Relaxed surfaces of PbY8Ta3O21 (C2)

Miller indices refer to the conventional cell with roughly a = 10.5 Å, b = 22.5 Å, c = 7.5 Å, beta = 90.1°. A slab's termination, or an adsorbate's site, needn't be the most stable one. Unless it was free, the lattice is the bulk crystal's, which may come from another functional.

A (001) slab (84 O, 4 Pb, 12 Ta and 32 Y atoms), relaxed in r2SCAN with the first 60 atoms held:
132
Lattice="10.4947 0 0 5.2474 11.3659 0 0 0 30.8771" pbc="T T F"
O 1.247 2.074 11.851
O 6.506 6.084 11.922
O 11.767 9.904 11.918
O 6.519 9.061 11.998
O 6.564 1.397 12.053
O 11.854 4.932 12.08
O 8.975 7.591 13.378
O 12.012 7.553 13.367
Y 2.774 1.797 13.521
Y 8.059 5.542 13.504
Y 13.256 9.306 13.512
O 4.487 0.026 13.575
O 9.749 3.738 13.572
O 3.877 3.78 13.557
O 6.689 3.8 13.567
Y 2.746 5.782 13.626
O 4.534 7.571 13.575
Y 8.035 9.588 13.624
O 1.38 0.004 13.729
Y 8.017 2.05 13.682
O 14.403 11.35 13.691
O 1.344 2.504 15.081
O 6.562 6.177 15.128
O 11.834 10.1 15.086
O 6.504 9.06 15.236
O 6.485 1.594 15.273
O 11.775 5.299 15.264
Ta 5.206 0.017 15.436
Y 5.206 3.548 15.436
Ta 10.453 3.793 15.436
Pb 10.453 7.426 15.436
Ta 5.206 7.473 15.436
Pb 5.206 10.987 15.436
O 3.926 1.594 15.599
O 9.131 5.299 15.608
O 14.402 9.06 15.635
O 3.849 6.177 15.743
O 9.068 2.504 15.791
O 9.072 10.1 15.785
O 9.031 0.004 17.143
Y 2.394 2.05 17.19
Y 7.666 5.782 17.246
Y 12.871 9.588 17.248
O 6.503 11.35 17.181
O 5.924 0.026 17.297
O 11.157 3.738 17.3
O 3.722 3.8 17.305
O 6.535 3.78 17.315
O 5.877 7.571 17.297
Y 7.637 1.797 17.35
Y 12.847 5.542 17.368
Y 7.65 9.306 17.36
O 8.893 7.553 17.505
O 11.931 7.591 17.494
O 3.847 1.397 18.818
O 9.052 4.932 18.792
O 3.906 6.084 18.95
O 14.387 9.061 18.874
O 9.165 2.074 19.021
O 9.139 9.904 18.954
O 10.511 11.106 6.576
O 3.763 2.22 7.833
O 6.437 8.925 7.782
O 6.46 5.922 7.899
Ta 4.962 0.703 8.021
Pb 15.488 10.851 7.969
O 6.393 2.042 8.123
Ta 5.258 7.432 8.148
Y 5.134 3.983 8.34
O 3.871 6.032 8.315
O 14.329 8.829 8.285
O 8.755 11.236 9.007
O 8.842 0.024 9.807
Y 2.468 1.897 9.792
O 11.301 3.719 9.767
Y 7.681 9.485 9.78
O 6.303 11.33 9.847
O 11.226 11.345 9.755
Y 7.651 5.898 9.934
O 5.876 7.54 9.905
Y 12.888 9.496 9.871
Y 7.511 1.771 10.043
Y 12.881 5.542 9.997
O 8.837 7.663 9.995
O 3.774 3.777 10.054
O 6.607 3.897 10.054
O 11.964 7.528 10.141
O 9.173 5.1 11.338
O 3.9 1.422 11.422
O 9.168 2.182 11.517
Ta 10.529 3.698 11.515
O 14.398 9.053 11.455
O 9.161 9.881 11.535
Ta 5.199 0.015 11.642
O 3.918 6.099 11.551
Y 10.385 7.869 11.593
Y 10.397 0.213 11.696
Y 5.227 4.087 11.815
Ta 5.22 7.655 11.774
Ta 10.48 3.67 19.103
Y 10.434 0.106 19.233
Y 5.234 3.988 19.213
Y 10.463 7.933 19.206
Ta 5.174 0.118 19.306
O 1.255 2.179 19.29
Ta 5.176 7.552 19.306
O 6.511 6.11 19.419
O 6.523 9.006 19.427
O 11.713 9.851 19.367
O 6.531 1.426 19.513
O 11.723 5.113 19.481
O 3.705 3.798 20.743
O 6.857 3.77 20.833
Y 8.128 5.462 20.833
Y 13.358 9.301 20.758
Y 8.044 9.721 20.831
O 14.119 11.295 20.845
O 6.728 11.36 20.847
Y 2.743 1.816 20.925
O 9.771 3.7 20.973
Y 2.731 5.718 21.018
O 9.011 7.64 20.961
O 11.907 7.614 21
O 4.4 0.046 21.076
Y 8.109 2 21.067
O 4.392 7.59 21.062
O 1.413 2.701 22.502
Ta 10.392 3.782 22.759
O 11.79 5.333 22.753
Pb 10.511 7.23 22.833
O 9.183 5.401 22.86
O 9.106 2.54 23.211

A (100) slab (84 O, 4 Pb, 12 Ta and 32 Y atoms), relaxed in r2SCAN with the first 54 atoms held:
132
Lattice="7.4365 0 0 0 22.7318 0 0 0 28.2073" pbc="T T F"
O 1.848 7.628 12.189
O 1.844 15.16 12.157
O 1.844 22.706 12.204
O 3.9 1.462 12.784
O 7.246 6.067 12.801
O 3.833 9.292 12.758
O 1.727 11.382 12.782
O 3.98 13.671 12.783
O 7.219 13.672 12.777
O 3.904 16.648 12.77
O 7.11 16.555 12.836
O 1.86 18.952 12.814
O 7.256 21.138 12.759
O 4.035 21.334 12.829
O 7.068 1.266 12.86
O 4.062 6.434 12.872
O 7.063 8.862 12.864
O 5.711 11.362 12.897
O 2.039 3.775 12.964
O 5.348 3.813 13.034
O 5.548 18.931 12.959
Y 1.79 1.778 13.903
Y 1.91 5.824 13.88
Y 1.733 9.316 13.92
Y 1.902 13.426 13.93
Y 1.788 16.95 13.945
Y 1.893 20.935 13.917
Y 5.49 2.06 14.277
Y 5.604 5.584 14.262
Y 5.499 9.569 14.29
Y 5.602 13.144 14.304
Y 5.482 17.19 14.328
Y 5.66 20.682 14.287
O 1.844 7.565 15.249
O 5.353 15.141 15.243
O 2.044 15.179 15.174
O 0.324 12.632 15.348
O 3.33 17.8 15.336
O 0.329 20.228 15.343
O 1.682 22.727 15.31
O 5.665 0.016 15.425
O 0.174 2.306 15.43
O 3.412 2.305 15.424
O 0.282 5.189 15.371
O 3.488 5.282 15.437
O 5.532 7.586 15.393
O 0.137 9.772 15.448
O 3.357 9.969 15.378
O 3.492 12.828 15.423
O 0.146 17.433 15.406
O 3.56 20.658 15.449
O 5.548 11.34 16.003
O 5.545 18.994 16.018
O 5.548 3.794 16.051
O 5.532 7.631 7.992
O 5.608 15.186 7.968
O 5.479 22.692 7.986
Y 5.589 1.604 9.219
Y 5.421 5.981 9.241
Y 5.68 9.25 9.228
Y 5.542 13.56 9.201
Y 5.584 16.822 9.229
Y 5.511 21.056 9.229
O 5.307 3.79 9.905
O 0.191 1.302 10.084
O 5.691 11.436 10.116
O 5.553 18.911 10.095
O 3.571 1.492 10.246
O 0.023 6.113 10.16
O 3.419 6.282 10.178
O 0.235 9.134 10.229
O 3.682 9.361 10.233
O 0.159 13.564 10.238
O 3.554 13.659 10.162
O 0.19 16.699 10.179
O 3.6 16.731 10.244
O 0.061 21.05 10.247
O 3.502 21.093 10.244
O 5.588 15.157 10.848
O 5.554 7.663 10.857
O 5.546 22.676 10.861
Ta 0.023 0.004 11.409
Pb 7.337 4.081 11.448
Ta 0.042 7.638 11.402
Ta 3.659 7.665 11.41
Ta 3.661 15.11 11.414
Ta 0.04 15.311 11.436
Ta 3.635 22.614 11.395
Y 3.784 3.367 11.56
Y 3.853 11.153 11.562
Pb 7.345 11.807 11.561
Y 3.83 18.686 11.587
Y 7.307 19.242 11.574
Pb 0.047 0.442 16.646
Y 3.562 7.32 16.62
Y 0.086 7.876 16.634
Y 3.608 14.733 16.648
Y 3.539 22.519 16.645
Ta 3.732 3.744 16.793
Ta 7.352 3.945 16.771
Ta 3.758 11.248 16.812
Ta 7.369 11.37 16.798
Pb 0.056 15.447 16.759
Ta 3.733 19.031 16.797
Ta 7.35 19.004 16.805
O 1.846 11.31 17.346
O 1.838 19.029 17.35
O 1.804 3.791 17.36
O 7.233 2.198 17.969
O 3.838 2.293 18.046
O 7.202 5.333 18.028
O 3.792 5.365 17.964
O 3.89 9.728 17.963
O 7.331 9.684 17.96
O 3.822 12.858 17.962
O 7.369 17.479 18.047
O 3.973 17.647 18.029
O 7.158 20.5 17.978
O 3.71 20.727 17.974
O 1.701 0.07 18.092
O 1.839 7.545 18.112
O 7.202 12.668 18.123
O 2.086 15.156 18.302
Y 1.85 2.194 19.006
Y 1.809 5.456 18.978
Y 1.881 9.69 18.978
Y 1.803 12.97 18.988
Y 1.971 17.347 18.966
Y 1.712 20.616 18.979
O 1.784 3.82 20.24
O 1.913 11.326 20.221
O 1.86 18.997 20.215

A (001) slab (84 O, 4 Pb, 12 Ta and 32 Y atoms), relaxed in r2SCAN with the first 51 atoms held:
132
Lattice="10.4947 0 0 5.2474 11.3659 0 0 0 28.8205" pbc="T T F"
Y 8.038 2.05 11.625
Y 2.767 5.782 11.569
Y 8.056 9.588 11.568
O 1.364 2.504 13.025
O 11.854 10.1 13.03
O 6.583 6.177 13.072
O 6.506 1.594 13.217
O 11.796 5.299 13.208
O 6.525 9.06 13.18
Ta 5.226 0.017 13.379
Y 5.226 3.548 13.379
Ta 10.474 3.793 13.379
Pb 10.474 7.426 13.379
Ta 5.226 7.473 13.379
Pb 5.226 10.987 13.379
O 3.947 1.594 13.542
O 9.152 5.299 13.551
O 14.423 9.06 13.579
O 9.088 2.504 13.734
O 3.87 6.177 13.687
O 9.093 10.1 13.729
O 9.052 0.004 15.086
Y 2.415 2.05 15.134
O 6.523 11.35 15.125
O 5.945 0.026 15.24
O 11.178 3.738 15.244
O 3.743 3.8 15.248
Y 7.686 5.782 15.189
O 5.898 7.571 15.24
Y 12.892 9.588 15.191
Y 7.658 1.797 15.294
O 6.555 3.78 15.258
Y 12.868 5.542 15.311
Y 7.671 9.306 15.303
O 8.914 7.553 15.448
O 11.952 7.591 15.438
O 9.073 4.932 16.735
O 3.868 1.397 16.762
O 14.408 9.061 16.817
O 3.926 6.084 16.893
O 9.16 9.904 16.897
O 9.186 2.074 16.965
Ta 5.216 0.075 17.098
Y 10.463 0.163 17.098
Ta 10.463 3.679 17.098
Y 5.216 4.081 17.098
Ta 5.216 7.616 17.098
Y 10.463 7.943 17.098
O 1.247 2.074 17.23
O 6.506 6.084 17.302
O 11.767 9.904 17.298
O 5.958 0.028 7.767
O 11.202 3.741 7.762
O 5.949 7.591 7.772
O 8.881 0.009 7.913
O 3.623 3.815 7.902
O 8.858 7.6 7.87
O 12.042 7.575 7.935
O 1.528 0 7.977
Y 2.337 2.068 8.017
O 6.788 3.784 8.014
Y 7.575 5.864 8.022
Y 12.815 9.643 8.009
Y 7.533 1.715 8.105
Y 12.763 5.491 8.081
Y 7.519 9.293 8.057
O 3.945 1.503 9.408
O 9.181 5.199 9.357
O 3.917 6.066 9.436
O 14.394 9.057 9.415
O 9.147 9.879 9.422
Ta 5.195 0.017 9.548
O 9.164 2.204 9.491
Ta 10.44 3.738 9.546
Y 10.418 0.129 9.568
Y 5.17 3.983 9.616
Ta 5.191 7.588 9.552
Y 10.414 7.796 9.569
O 1.229 2.166 9.883
O 6.494 6.079 9.9
O 11.724 9.846 9.88
O 6.593 1.299 10.037
O 11.851 5 10.005
O 6.504 9.027 9.974
O 12.014 7.535 11.277
O 8.977 7.587 11.28
Y 2.799 1.77 11.524
O 3.882 3.781 11.506
O 6.705 3.781 11.499
O 9.784 3.764 11.498
Y 8.081 5.526 11.503
O 4.563 7.549 11.507
Y 13.273 9.275 11.502
O 9.763 11.352 11.504
O 14.414 11.343 11.617
O 6.657 11.359 11.697
O 11.585 5.374 17.21
O 6.486 1.497 17.401
O 6.526 9.047 17.408
Y 2.79 1.909 18.817
O 3.932 3.929 18.847
Y 8.113 5.499 18.778
O 9.381 3.643 18.946
O 6.642 3.862 18.949
Y 12.974 5.649 18.892
O 9.073 7.606 18.854
O 9.319 0.039 18.979
O 11.771 3.68 19.034
O 4.544 7.514 19.007
O 11.967 7.671 19.023
Y 13.232 9.503 18.979
Y 8.017 9.614 18.96
O 9.631 11.364 18.98
O 1.553 0.087 19.123
Y 7.868 1.849 19.1
O 12.095 11.141 19.778
Ta 10.562 4.055 20.511
Y 5.259 3.74 20.626
O 6.659 8.7 20.553
Ta 5.32 0.48 20.711
O 3.957 1.923 20.74
O 9.192 5.39 20.778
Ta 5.102 7.747 20.766
Pb 0.136 0.078 20.882
O 11.88 5.42 20.903
Pb 10.513 7.404 20.856
O 6.563 2.014 21.016
O 14.326 8.992 21.146
O 4.395 5.879 21.344
O 10.433 2.434 21.358
O 5.924 5.936 21.354
O 10.082 10.58 21.853

A (130) slab (84 O, 4 Pb, 12 Ta and 32 Y atoms), relaxed in r2SCAN with the first 56 atoms held:
132
Lattice="7.4365 0 0 -0.0442 19.4164 0 0 0 27.5908" pbc="T T F"
O 7.048 8.165 11.6
O 7.039 14.623 11.613
Ta 3.689 6.355 11.743
Ta 7.377 19.296 11.747
Y 1.788 2.868 11.819
Y 5.482 3.319 11.848
Ta 7.407 6.288 11.835
Ta 7.392 12.753 11.846
Y 1.761 15.769 11.809
Y 5.461 16.237 11.799
O 3.33 4.493 11.944
Y 1.718 9.287 11.851
Y 5.485 9.735 11.862
Ta 3.674 12.719 11.892
Ta 3.659 19.212 11.863
O 1.844 0.371 12.223
O 1.833 6.896 12.206
O 3.342 10.851 12.175
O 0.146 4.335 12.282
O 1.815 13.335 12.277
O 0.144 17.315 12.274
O 3.383 17.31 12.271
O 0.122 10.793 12.375
O 4.047 6.75 13.573
O 3.98 0.007 13.797
O 7.219 0.003 13.793
O 7.231 6.478 13.83
O 4.006 13.039 13.754
O 7.226 12.867 13.873
O 2.044 2.827 13.974
O 5.353 2.862 14.046
O 1.829 9.339 14.047
O 5.517 9.468 14.115
O 1.652 15.866 14.077
O 5.636 15.971 14.128
Pb 7.377 17.239 14.596
Y 1.902 0.793 14.667
Y 1.896 7.21 14.658
Y 7.392 10.686 14.708
Y 1.863 13.687 14.715
Pb 7.407 4.162 14.78
Y 3.659 16.922 15.035
Y 5.602 0.931 15.115
Y 5.589 7.38 15.076
Y 3.674 10.374 15.14
Y 5.63 13.839 15.137
Y 3.689 3.859 15.2
O 1.831 11.632 15.677
O 1.683 18.082 15.652
O 5.666 18.164 15.736
O 2.025 5.268 15.783
O 5.333 5.347 15.793
O 5.519 11.737 15.778
O 3.53 14.767 15.836
O 3.492 1.654 16.026
O 3.473 8.156 16.009
O 7.356 17.467 7.648
O 7.4 10.697 7.729
O 7.408 4.263 7.839
O 1.801 7.44 7.81
O 2.038 13.774 7.833
O 1.832 0.971 8.052
O 5.371 13.685 8.091
O 5.869 7.523 8.197
O 5.625 0.949 8.261
Pb 0.01 15.181 8.308
Pb 0.18 8.704 8.367
Y 1.735 18.231 8.521
Y 1.772 5.231 8.574
Y 1.809 11.84 8.552
Y 0.007 2.203 8.683
Y 5.809 18.304 8.907
Y 5.877 5.377 8.997
Y 3.77 8.315 9.018
Y 5.799 11.87 9.023
Y 3.695 14.667 9.046
Y 3.719 1.736 9.096
O 1.859 9.583 9.548
O 1.967 3.25 9.592
O 5.365 3.38 9.602
O 3.647 6.145 9.597
O 5.2 9.876 9.58
O 1.96 16.194 9.608
O 5.247 16.328 9.594
O 3.471 12.486 9.88
O 3.474 18.992 9.865
O 0.382 5.992 9.972
O 0.335 12.397 9.999
O 0.286 18.868 9.952
O 3.836 8.262 11.234
O 7.143 1.75 11.313
O 3.926 1.724 11.41
O 5.57 5.766 11.37
O 3.882 14.661 11.413
O 5.554 12.187 11.451
O 5.536 18.72 11.458
O 0.27 8.241 15.923
O 0.296 1.623 16.021
O 0.291 14.558 16.043
O 3.707 16.933 17.206
O 5.591 7.733 17.435
O 3.723 10.406 17.353
O 5.57 14.14 17.418
O 5.576 1.142 17.451
O 3.809 3.834 17.496
Ta 0.024 8.323 17.74
Ta 0.014 1.794 17.834
O 7.084 10.257 17.806
Ta 0.014 14.75 17.848
Y 1.843 4.894 17.946
Y 5.431 5.337 17.925
Y 1.776 11.375 17.931
Y 5.387 11.758 17.943
O 7.022 3.689 17.966
Ta 3.721 14.906 17.962
O 7.013 16.629 18.034
Y 1.724 17.814 17.95
Y 5.39 18.195 17.994
Ta 3.707 8.373 18.089
Ta 3.72 1.821 18.163
O 0.261 6.498 18.321
O 3.359 13 18.334
O 1.813 15.392 18.305
O 1.792 2.362 18.41
O 1.788 8.914 18.39
O 3.328 19.308 18.439
O 3.423 6.465 18.477
O 0.216 12.975 18.537
O 0.175 19.381 18.46
O 4.522 15.729 19.33
O 4.58 9.136 19.449
O 4.557 2.33 19.633

A (11-1) slab (84 O, 4 Pb, 12 Ta and 32 Y atoms), relaxed in r2SCAN with the first 51 atoms held:
132
Lattice="12.5187 0 0 -4.3902 12.0718 0 0 0 27.7218" pbc="T T F"
O 2.831 2.007 11.62
O -1.309 5.826 11.85
O 7.75 8.266 11.831
Pb 7.767 2.815 11.861
Ta 5.984 9 11.979
O 4.947 0.06 12.07
O 5.473 2.984 12.247
O 4.042 9.549 12.153
O 0.62 0.352 12.308
Y 10.993 0.794 12.508
O 0.957 3.85 12.453
Y 8.951 6.439 12.469
O 8.64 0.932 12.604
O 6.62 10.608 12.81
Ta -0.964 4.192 12.939
O -0.539 9.936 12.97
Y -2.898 10.323 13.013
O 1.865 7.771 13.125
Y -0.38 7.672 13.207
O 5.341 5.502 13.52
Y 1.627 1.867 13.573
O -2.535 8.038 13.573
O 9.804 4.539 13.66
O 5.634 8.362 13.837
O 2.17 10.863 13.791
Pb 2.334 5.391 13.877
Ta 0.312 11.49 13.926
O -0.719 2.522 13.999
O 7.519 2.907 14.101
O -1.62 12.032 14.09
O -0.151 5.529 14.202
Y 3.284 8.951 14.36
Y 5.311 3.26 14.51
O 7.895 6.404 14.462
O 3.104 3.121 14.714
O 10.525 0.346 14.819
O 5.468 1 14.807
Y 8.254 0.71 14.936
Ta 5.927 6.698 14.899
O 8.787 10.049 15.133
Y 6.524 10.204 15.21
Y 8.562 4.367 15.506
O -0.431 7.951 15.488
O 4.183 7.047 15.615
O 0.649 1.067 15.675
O 4.312 10.481 15.69
Ta 11.447 1.871 15.844
Y 9.133 7.864 15.81
O -0.014 10.819 15.759
O 9.454 2.337 16.04
O 6.237 5.041 15.965
O 5.608 9.98 7.688
O 10.069 0.957 8.01
O 7.754 7.518 8.391
Y 7.993 1.149 8.725
Y 5.529 7.809 8.731
O 8.11 11.021 8.742
O 10.605 5.003 8.826
Ta 6.168 11.276 8.838
O 3.454 7.594 8.917
O 6.063 5.618 9.148
Y 8.205 5.488 9.172
Y 11.021 2.636 9.377
O 0.672 2.471 9.463
O 3.724 0.318 9.677
O 8.658 2.928 9.707
O 4.208 3.327 9.841
Y 8.563 8.947 9.764
O 4.316 11.581 9.775
Ta -1.09 6.322 9.94
O -0.794 8.179 9.872
O 0.648 5.689 9.98
Y 1.057 0.402 10.132
O 6.33 9.655 10.152
O 6.489 1.285 10.343
O 9.448 6.863 10.341
O 11.263 0.596 10.351
Y 2.009 3.939 10.454
O 1.697 9.748 10.632
Y -0.331 10.333 10.589
Ta 4.501 1.704 10.747
Y 2.842 7.789 10.94
O -2.566 10.358 10.86
Y 5.226 5.116 11.116
O 5.174 7.418 11.087
O 7.625 4.881 11.418
O 3.109 5.542 11.542
Y 2.858 11.316 11.515
O 10.881 3.045 11.569
O 6.849 7.985 16.219
O 2.076 8.681 16.222
Y -2.399 11.48 16.318
Y -0.357 5.746 16.385
O 9.823 5.81 16.629
O -0.627 3.54 16.701
O 1.727 5.277 16.713
Ta 0.313 9.189 16.836
Y 5.245 0.535 17.01
O 7.468 0.593 17.103
Y 2.81 3.345 17.078
O 5.201 2.825 17.205
Y 2.939 6.958 17.441
O 6.656 10.437 17.424
O 3.156 0.955 17.464
O -1.52 9.526 17.522
O 11.163 1.214 17.696
O 7.782 3.79 17.724
Ta 5.945 4.562 17.761
Pb 3.653 10.496 17.788
O 4.143 5.093 18.019
O 1.312 10.544 17.98
O 0.671 7.643 18.146
Y 8.98 1.833 18.188
O 8.779 7.785 18.273
O -3.474 11.414 18.335
Y 6.563 8.33 18.383
O 4.318 8.505 18.396
Y 9.124 5.434 18.679
O 1.594 2.887 18.825
O 6.753 5.949 18.807
O -1.004 5.474 18.948
Y -0.571 3.044 18.976
Ta 7.047 11.567 18.986
O 5.096 11.837 19.162
Y -2.865 9.402 19.276
O 9.83 3.426 19.368
Pb 2.085 0.926 19.605
Ta -0.184 6.984 19.749
O 7.442 9.898 19.873
O 12.16 0.97 20.027
O -1.471 8.154 20.421
O 1.037 6.473 20.893

A (20-1) slab (126 O, 6 Pb, 18 Ta and 48 Y atoms), relaxed in r2SCAN with the first 81 atoms held:
198
Lattice="14.5534 0 0 3.1998 14.1973 0 0 0 29.1499" pbc="T T F"
O 11.126 4.293 11.943
O 8.474 13.687 12.087
O 2.604 8.838 12.264
O 2.272 1.168 12.754
O 10.246 1.695 12.849
O 8.205 5.911 12.761
O 14.03 10.543 12.804
O 4.525 2.826 12.911
O 13.75 4.325 12.914
O 15.825 6.308 12.874
O 5.268 9.27 12.896
O 7.416 11.162 12.854
O 16.317 12.302 12.914
O 11.164 13.979 12.882
O 10.498 7.623 12.951
Y 15.2 8.449 13.119
Y 6.572 13.263 13.107
Y 6.175 1.152 13.243
Y 9.282 3.745 13.154
Y 12.132 5.906 13.202
Y 3.452 10.584 13.197
O 1.714 3.842 13.595
O 7.688 8.627 13.609
O 13.598 13.318 13.571
O 4.545 12.489 14.033
O 13.183 1.687 14.149
Ta 2.962 2.369 14.091
O 7.511 2.762 14.065
Pb 5.799 4.638 14.091
O 4.346 6.72 14.117
Ta 8.89 7.109 14.091
O 13.266 7.662 14.084
Y 11.647 9.314 14.091
O 10.392 11.257 14.098
Ta 14.713 11.766 14.091
Pb 17.457 13.961 14.091
O 4.125 0.827 14.587
O 10.106 5.603 14.573
O 15.982 10.337 14.612
Y 2.481 5.771 14.939
Y 11.084 1.041 14.985
Y 5.694 8.232 15.028
Y 8.428 10.536 14.98
Y 14.383 3.495 15.075
Y 11.584 12.971 15.063
O 9.745 8.565 15.232
O 10.202 3.101 15.286
O 3.751 3.793 15.271
O 12.52 4.78 15.328
O 16.091 7.817 15.3
O 3.907 9.623 15.333
O 7.242 12.463 15.269
O 15.588 13.213 15.268
O 9.633 14.051 15.308
O 1.639 1.959 15.428
O 7.57 6.704 15.422
O 13.37 11.369 15.378
O 9.194 0.597 15.918
O 15.215 5.258 16.095
Y 8.1 2.59 16.238
Ta 10.831 4.774 16.238
Y 13.96 7.276 16.238
Ta 2.167 9.484 16.238
O 6.634 9.91 16.239
Y 5.223 11.928 16.238
O 3.565 13.748 16.236
Ta 7.969 14.124 16.238
O 12.267 8.944 16.38
O 6.396 4.096 16.557
O 9.264 10.624 17.047
O 11.997 1.169 17.054
O 3.269 5.801 17.097
O 11.208 6.42 17.147
O 2.685 11.151 17.142
O 5.064 1.565 17.167
O 14.29 2.881 17.244
O 9.061 4.528 17.189
O 5.556 7.56 17.207
O 14.956 9.237 17.175
O 11.517 12.281 17.204
O 6.189 13.78 17.207
O 7.227 9.152 8.05
O 13.081 13.997 7.963
O 1.302 4.419 8.067
O 14.941 7.419 8.504
O 4.379 10.713 8.5
O 6.872 1.078 8.683
O 12.483 5.683 8.838
O 6.696 12.539 8.76
O 9.391 3.164 8.879
Y 14.051 4.065 8.964
Y 5.414 8.823 8.956
Y 8.013 10.789 9.031
Y 11.337 13.544 8.97
Y 10.687 1.332 9.052
Y 2.039 6.069 9.068
O 6.394 4.028 9.353
O 12.29 8.802 9.382
O 3.729 13.577 9.412
O 3.825 7.333 9.637
Ta 4.95 12.101 9.647
O 12.214 2.885 9.693
Ta 13.471 7.336 9.702
O 9.553 12.345 9.718
Ta 7.521 2.581 9.766
Pb 10.748 4.676 9.846
Pb 16.573 9.569 9.906
O 3.477 1.707 9.995
O 9.485 6.329 9.998
Y 7.941 14.16 9.986
O 15.216 11.329 10.101
O 8.896 1.002 10.403
O 14.711 5.676 10.412
O 6.192 10.492 10.402
Y 1.52 1.051 10.72
Y 7.342 5.717 10.736
Y 13.278 10.496 10.723
Y 4.558 3.48 10.793
Y 10.557 8.215 10.84
Y 16.49 12.944 10.788
O 11.421 0.187 10.908
O 14.81 3.009 10.856
O 2.604 4.701 10.942
O 6.399 7.862 10.914
O 14.486 8.52 10.948
O 8.696 9.595 10.914
O 12.269 12.579 10.9
O 5.876 13.312 11.036
O 6.253 1.908 11.068
O 3.659 11.436 11.056
O 8.284 3.698 11.204
O 12.331 6.833 11.221
O 5.402 5.349 11.679
Ta 9.692 0.071 11.939
Y 12.826 2.428 11.933
Ta 15.502 4.71 11.927
Y 4.331 7.27 11.883
Ta 6.991 9.545 11.924
O 11.399 10.031 11.851
Y 10.171 11.95 11.923
O 14.171 0.492 11.991
Y 10.336 8.595 17.333
Y 1.298 1.258 17.445
Y 4.397 3.748 17.382
Y 16.227 13.281 17.419
Y 7.199 5.871 17.516
Y 13.134 10.697 17.553
O 11.596 3.874 17.802
O 2.926 8.576 17.816
O 8.714 13.238 17.845
Y 15.384 4.642 18.217
Pb 6.588 9.186 18.241
O 8.113 1.909 18.321
O 14.195 6.546 18.286
O 5.615 11.093 18.331
Pb 12.681 14.135 18.294
O 14.489 12.27 18.425
Ta 12.655 2.368 18.538
O 2.441 3.001 18.539
Ta 3.899 6.963 18.531
O 8.283 7.93 18.53
Ta 9.924 11.741 18.545
O 13.975 0.771 18.917
O 5.158 5.483 18.982
O 11.171 10.204 18.961
Y 6.252 0.917 19.118
Y 12.264 5.722 19.191
Y 3.587 10.49 19.174
O 5.203 2.913 19.322
O 10.998 7.674 19.281
O 17.056 12.45 19.325
Y 6.812 12.779 19.367
Y 9.319 3.485 19.484
O 13.586 3.889 19.465
Y 15.193 8.241 19.452
O 4.92 8.507 19.526
O 2.366 6.646 19.573
O 8.417 11.281 19.616
O 10.644 13.241 19.551
O 11.186 2.099 19.659
O 7.643 5.441 19.85
O 13.589 10.05 19.974
O 4.318 0.483 20.165
O 10.394 5.246 20.289
O 16.363 9.923 20.275
Ta 6.082 4.177 20.405
Y 9.258 6.987 20.432
Ta 11.973 8.888 20.385
Y 15.273 11.734 20.389
O 4.808 12.584 20.418
Y 3.272 2.286 20.513
Ta 3.391 13.846 20.494
O 13.244 7.505 20.58
O 1.394 1.132 20.753
O 7.457 2.961 20.758
O 4.767 3.99 21.655
O 10.687 8.664 21.659
O 16.617 13.399 21.671
